Relaxed crystal structures

Rh2Pd13 (P-1), relaxed in r2SCAN:
{"group": "P-1", "cell": {"a": 4.782, "b": 6.171, "c": 8.284, "alpha": 102.96, "beta": 106.59, "gamma": 97.35}, "sites": [["Rh", "2i", 0.4008, 0.8058, 0.5324], ["Pd", "1a", 0, 0, 0], ["Pd", "2i", 0.0044, 0.003, 0.3354], ["Pd", "2i", 0.1974, 0.3998, 0.5983], ["Pd", "2i", 0.2002, 0.4007, 0.9336], ["Pd", "2i", 0.2078, 0.4032, 0.2701], ["Pd", "2i", 0.397, 0.8006, 0.8637], ["Pd", "2i", 0.4023, 0.8011, 0.2027]]}

LaRhPdGe2 (I-4m2), relaxed in r2SCAN:
{"group": "I-4m2", "cell": {"a": 4.283, "c": 10.407}, "sites": [["La", "2a", 0, 0, 0], ["Rh", "2c", 0, 0.5, 0.25], ["Pd", "2d", 0, 0.5, 0.75], ["Ge", "4e", 0, 0, 0.3746]]}

Rh2Pd13 (P-1), relaxed in PBEsol:
{"group": "P-1", "cell": {"a": 4.731, "b": 6.104, "c": 8.198, "alpha": 102.86, "beta": 106.8, "gamma": 97.49}, "sites": [["Rh", "2i", 0.4015, 0.8049, 0.5325], ["Pd", "1a", 0, 0, 0], ["Pd", "2i", 0.0058, 0.0009, 0.3355], ["Pd", "2i", 0.1965, 0.4005, 0.5982], ["Pd", "2i", 0.1987, 0.4013, 0.9336], ["Pd", "2i", 0.2088, 0.4033, 0.2706], ["Pd", "2i", 0.3959, 0.7998, 0.8645], ["Pd", "2i", 0.405, 0.8034, 0.2027]]}

Rh2Pd13 (P-3m1), relaxed in PBEsol:
{"group": "P-3m1", "cell": {"a": 2.728, "c": 33.491}, "sites": [["Pd", "1a", 0, 0, 0], ["Pd", "2d", "1/3", "2/3", 0.0671], ["Pd", "2d", "1/3", "2/3", 0.8658], ["Pd", "2c", 0, 0, 0.2013], ["Pd", "2d", "1/3", "2/3", 0.2685], ["Pd", "2d", "1/3", "2/3", 0.6642], ["Pd", "2c", 0, 0, 0.403], ["Rh", "2d", "1/3", "2/3", 0.4688]]}
